Relaxed surfaces of La2Zr2O7 (Fd-3m)

Miller indices refer to the conventional cell with roughly a = 10.8 Å. A slab's termination, or an adsorbate's site, needn't be the most stable one. Unless it was free, the lattice is the bulk crystal's, which may come from another functional.

A (221) slab (24 La, 84 O and 24 Zr atoms), relaxed in r2SCAN with the first 56 atoms held:
132
Lattice="7.6468 0 0 0 22.9403 0 0 0 28.1001" pbc="T T F"
O 5.735 5.93 11.738
O 4.155 12.218 11.894
O 7.315 12.218 11.894
Zr 0 5.098 12.032
Zr 3.823 5.098 12.032
La 0 16.568 12.032
La 3.823 16.568 12.032
O 0.332 20.918 12.169
O 3.491 20.918 12.169
O 1.912 4.266 12.326
O 1.912 15.294 12.482
O 5.735 14.851 12.639
O 0.332 9.669 12.795
O 3.491 9.669 12.795
Zr 1.912 8.284 12.933
La 5.735 8.284 12.933
Zr 1.912 19.754 12.933
La 5.735 19.754 12.933
O 0.332 6.899 13.071
O 3.491 6.899 13.071
O 5.735 1.717 13.227
O 1.912 1.274 13.384
O 1.912 12.302 13.54
O 0.332 18.59 13.696
O 3.491 18.59 13.696
La 0 0 13.834
La 3.823 0 13.834
Zr 0 11.47 13.834
Zr 3.823 11.47 13.834
O 4.155 4.35 13.972
O 7.315 4.35 13.972
O 5.735 10.638 14.128
O 5.735 21.666 14.285
O 1.912 21.223 14.441
O 4.155 16.041 14.598
O 7.315 16.041 14.598
La 1.912 3.186 14.735
Zr 5.735 3.186 14.735
La 1.912 14.656 14.735
Zr 5.735 14.656 14.735
O 4.155 13.271 14.873
O 7.315 13.271 14.873
O 1.912 8.089 15.029
O 5.735 7.647 15.186
O 5.735 18.674 15.342
O 4.155 2.022 15.499
O 7.315 2.022 15.499
La 0 6.372 15.636
La 3.823 6.372 15.636
Zr 0 17.842 15.636
Zr 3.823 17.842 15.636
O 0.332 10.722 15.774
O 3.491 10.722 15.774
O 1.912 17.011 15.931
O 1.912 5.098 16.087
O 5.735 4.655 16.244
O 1.912 5.46 7.901
O 5.735 5.174 8.056
La 0.07 4.142 8.5
La 3.753 4.142 8.5
O 0.199 8.223 8.747
O 3.625 8.223 8.747
O 1.912 2.66 8.935
O 5.735 2.181 8.979
Zr 1.912 7.21 9.183
La 5.735 7.178 9.264
O 5.735 11.796 9.703
O 1.912 21.78 9.676
O 1.912 11.465 9.853
O 5.735 21.18 10.072
O 0.4 5.786 10.171
O 3.423 5.786 10.171
La 3.85 10.325 10.236
La 7.62 10.325 10.236
Zr 0.029 21.707 10.401
Zr 3.795 21.707 10.401
O 4.038 14.673 10.553
O 7.432 14.673 10.553
O 5.735 8.941 10.808
Zr 5.735 2.008 10.861
O 1.912 8.348 10.932
Zr 5.735 13.483 10.923
La 1.912 2.148 11.018
La 1.912 13.408 11.05
O 4.156 3.256 11.054
O 7.315 3.256 11.054
O 4.041 0.487 11.225
O 7.429 0.487 11.225
O 1.912 18.387 11.506
O 5.735 17.967 11.725
La 5.735 9.755 16.308
Zr 1.912 9.637 16.399
Zr 1.912 20.988 16.372
O 0.309 19.774 16.602
O 3.515 19.774 16.602
La 5.735 20.783 16.561
O 0.416 22.459 16.58
O 3.407 22.459 16.58
O 5.735 14.329 16.931
O 1.912 14.118 17.115
Zr 3.9 1.349 17.331
Zr 7.57 1.349 17.331
O 1.912 2.055 17.324
O 0.305 8.375 17.313
O 3.518 8.375 17.313
O 4.269 17.123 17.497
O 7.201 17.123 17.497
La 3.833 12.877 17.744
La 7.637 12.877 17.744
O 5.735 0.533 17.752
O 1.912 11.033 18.039
O 5.735 11.311 18.063
Zr 5.735 4.41 18.193
Zr 5.735 15.791 18.244
La 1.912 16.077 18.23
O 4.154 5.728 18.318
O 7.316 5.728 18.318
La 1.912 4.456 18.435
O 4.198 3.035 18.502
O 7.272 3.035 18.502
O 4.002 14.915 18.976
O 7.468 14.915 18.976
Zr 0.097 7.678 19.133
Zr 3.726 7.678 19.133
O 5.735 8.073 19.43
O 1.912 6.65 19.498
Zr 1.912 10.818 19.987
O 0.169 11.882 20.047
O 3.655 11.882 20.047
La 5.735 10.6 20.186
O 0.474 9.238 20.278
O 3.35 9.238 20.278

A (531) slab (24 La, 84 O and 24 Zr atoms), relaxed in r2SCAN with the first 50 atoms held:
132
Lattice="13.2446 0 0 -2.2074 13.0594 0 0 0 27.5215" pbc="T T F"
O 7.534 4.826 11.644
O -0.912 9.189 11.625
O 3.503 12.711 11.765
O 7.006 2.109 11.942
O 12.333 0.235 12.082
O 11.037 6.343 12.161
La 4.415 1.866 12.39
Zr 11.037 1.866 12.39
O 4.798 6.214 12.399
La 3.311 8.395 12.39
La 9.933 8.395 12.39
O 1.824 10.577 12.38
O 8.83 10.447 12.618
O 9.742 3.497 12.698
O 1.824 1.622 12.837
O 3.12 4.08 13.015
O -0.912 11.965 13.136
O 7.534 7.601 13.155
Zr 1.104 3.545 13.304
Zr 7.726 3.545 13.304
Zr 0 10.074 13.304
La 6.622 10.074 13.304
O 0.912 8.184 13.472
O 5.71 12.548 13.453
O 12.333 3.01 13.593
O 0.383 5.467 13.77
O 5.71 3.593 13.91
O 4.415 9.701 13.989
O 10.654 0.876 14.208
Zr 4.415 5.224 14.218
La 11.037 5.224 14.218
O 11.42 9.572 14.227
La 3.311 11.753 14.218
La 9.933 11.753 14.218
O 4.415 0.746 14.446
O 3.12 6.855 14.526
O 8.446 4.98 14.665
O 9.742 7.438 14.843
O 7.918 2.263 14.964
O 0.912 10.959 14.983
La 2.207 0.373 15.132
Zr 8.83 0.373 15.132
Zr 1.104 6.903 15.132
Zr 7.726 6.903 15.132
O 1.295 2.846 15.281
O 7.534 11.542 15.3
O 5.71 6.368 15.42
O 7.006 8.825 15.598
O -0.912 6.951 15.738
O 0 0 15.817
O 12.356 2.437 8.011
La 13.143 0.392 8.055
O 8.964 12.847 8.472
O -0.416 8.394 8.747
La 1.741 8.722 8.744
O 2.289 12.956 8.736
O 7.133 10.126 8.812
O 1.987 3.859 8.867
La 3.11 1.677 8.98
La 9.973 1.768 9.025
O 8.848 3.767 8.991
O 7.678 1.077 9.526
Zr 0.026 3.589 9.53
O 3.507 10.183 9.591
O 0.786 10.544 9.628
O 12.292 5.345 9.684
La 6.771 3.438 9.828
Zr -1.246 9.865 9.817
Zr 5.555 9.985 9.818
O -1.738 11.92 9.842
O 0.876 1.54 9.886
O 5.631 5.627 9.854
O 10.077 9.518 10.144
O 4.432 2.921 10.286
La 8.688 11.317 10.251
Zr 2.225 11.828 10.343
La 9.948 5.169 10.454
O 2.202 7.282 10.508
O 11.49 2.825 10.6
La 3.403 5.063 10.602
O 8.549 7.075 10.655
O 3.092 0.256 10.945
O 6.199 11.32 11.087
O 9.731 0.734 11.244
O 5.616 8.593 11.229
Zr 6.707 6.691 11.318
Zr 7.704 0.275 11.362
O 0.92 4.284 11.358
Zr 1.033 0.198 11.513
La 0.023 6.564 11.471
La 12.15 2.078 15.901
La 5.584 2.218 15.987
O 3.902 4.233 16.016
Zr 11.056 8.596 15.977
O 6.943 0.025 16.167
O 11.14 4.202 16.312
La 4.422 8.558 16.299
O 9.761 10.214 16.346
O 1.719 8.431 16.42
O 1.191 5.509 16.708
Zr 1.126 10.259 16.797
O 3.071 10.88 16.844
O 9.822 1.412 16.92
O 3.16 1.703 17.047
La 8.786 3.831 16.978
Zr 2.163 3.777 17.077
O 7.985 6.194 17.137
O -0.862 9.757 17.121
Zr 7.656 10.167 17.062
O 6.632 3.487 17.509
O 5.707 10.513 17.546
O 0.251 12.135 17.589
La 12.203 5.583 17.772
O 10.742 7.578 17.817
La 10.959 11.614 17.77
La 5.09 5.309 17.908
Zr 4.528 12.129 17.895
O 12.336 0.797 18.035
O 4.571 7.373 18.075
O 0.16 3.376 18.208
O 8.56 11.701 18.315
Zr 9.054 6.994 18.54
O 8.166 8.786 18.459
Zr 3.189 0.566 18.626
Zr 10.134 0.471 18.701
O 3.234 4.09 18.653
O 9.943 5.18 18.818
O 2.848 13.031 18.8
O 8.209 0.029 18.908
Zr -0.242 1.882 19.459
O 1.471 0.862 19.75
O 11.146 1.562 20.143

A (211) slab (20 La, 70 O and 20 Zr atoms), relaxed in r2SCAN with the first 40 atoms held:
110
Lattice="7.6468 0 0 0 18.7307 0 0 0 26.6772" pbc="T T F"
O 4.155 1.051 11.323
O 7.315 1.051 11.323
O 4.155 15.099 11.323
O 7.315 15.099 11.323
O 1.912 2.612 11.852
O 1.912 7.295 11.852
La 1.912 0 12.235
Zr 5.735 0 12.235
O 5.735 7.024 12.235
Zr 1.912 9.365 12.235
La 5.735 9.365 12.235
O 5.735 11.707 12.235
O 1.912 11.436 12.618
O 1.912 16.118 12.618
O 4.155 3.631 13.147
O 7.315 3.631 13.147
O 4.155 17.679 13.147
O 7.315 17.679 13.147
La 0 6.244 13.339
La 3.823 6.244 13.339
Zr 0 15.609 13.339
Zr 3.823 15.609 13.339
O 0.332 8.856 13.53
O 3.491 8.856 13.53
O 0.332 13.539 13.53
O 3.491 13.539 13.53
O 5.735 1.051 14.059
O 5.735 15.099 14.059
O 1.912 0.78 14.442
La 1.912 3.122 14.442
Zr 5.735 3.122 14.442
O 1.912 5.463 14.442
Zr 1.912 12.487 14.442
La 5.735 12.487 14.442
O 5.735 5.192 14.826
O 5.735 9.875 14.826
O 0.332 11.436 15.354
O 3.491 11.436 15.354
O 0.332 16.118 15.354
O 3.491 16.118 15.354
O 5.735 0.687 7.734
La 5.735 2.875 8.023
Zr 5.735 12.21 7.961
O 4.311 11.028 8.161
O 7.159 11.028 8.161
O 1.912 9.439 8.289
O 4.084 16.159 8.794
O 7.386 16.159 8.794
O 0.013 2.338 8.988
O 3.81 2.338 8.988
O 0.351 7.16 9.104
O 3.472 7.16 9.104
Zr 0.113 9.163 9.061
Zr 3.71 9.163 9.061
La 3.97 18.691 9.103
La 7.5 18.691 9.103
O 5.735 13.333 9.542
O 5.735 8.749 9.552
O 1.912 4.112 9.816
Zr 5.735 15.661 9.849
La 1.912 15.633 10.042
O 1.912 18.014 9.966
Zr 1.912 6.082 10.142
La 5.735 6.218 10.074
O 1.912 13.313 10.131
O 5.735 3.772 10.216
O 5.735 17.65 10.414
Zr 0.18 3.22 10.903
Zr 3.644 3.22 10.903
O 0.325 9.872 10.903
O 3.498 9.872 10.903
O 0.125 5.362 11.108
O 3.698 5.362 11.108
La 0.069 12.642 11.246
La 3.755 12.642 11.246
Zr 0.004 9.365 15.539
Zr 3.819 9.365 15.539
La 0.059 18.601 15.665
La 3.764 18.601 15.665
O 4.051 2.718 15.761
O 7.419 2.718 15.761
O 4.177 7.347 15.78
O 7.294 7.347 15.78
O 1.912 8.789 16.111
O 1.912 13.568 16.19
La 5.735 15.533 16.588
Zr 5.735 6.151 16.652
La 1.912 6.415 16.663
O 5.735 13.16 16.658
Zr 1.912 15.712 16.835
O 1.912 17.72 16.863
O 5.735 17.884 16.914
O 4.062 5.161 17.364
O 7.408 5.161 17.364
O 4.289 9.94 17.615
O 7.182 9.94 17.615
La 0.214 12.637 17.648
La 3.61 12.637 17.648
Zr 3.874 3.102 17.693
Zr 7.596 3.102 17.693
O 0.205 15.007 17.838
O 3.618 15.007 17.838
O 3.867 1.065 17.938
O 7.603 1.065 17.938
O 1.912 3.447 17.942
O 5.735 7.438 18.383
O 5.735 2.909 18.648
Zr 5.735 9.268 18.635
La 5.735 0.422 18.834
O 1.912 12.084 18.89
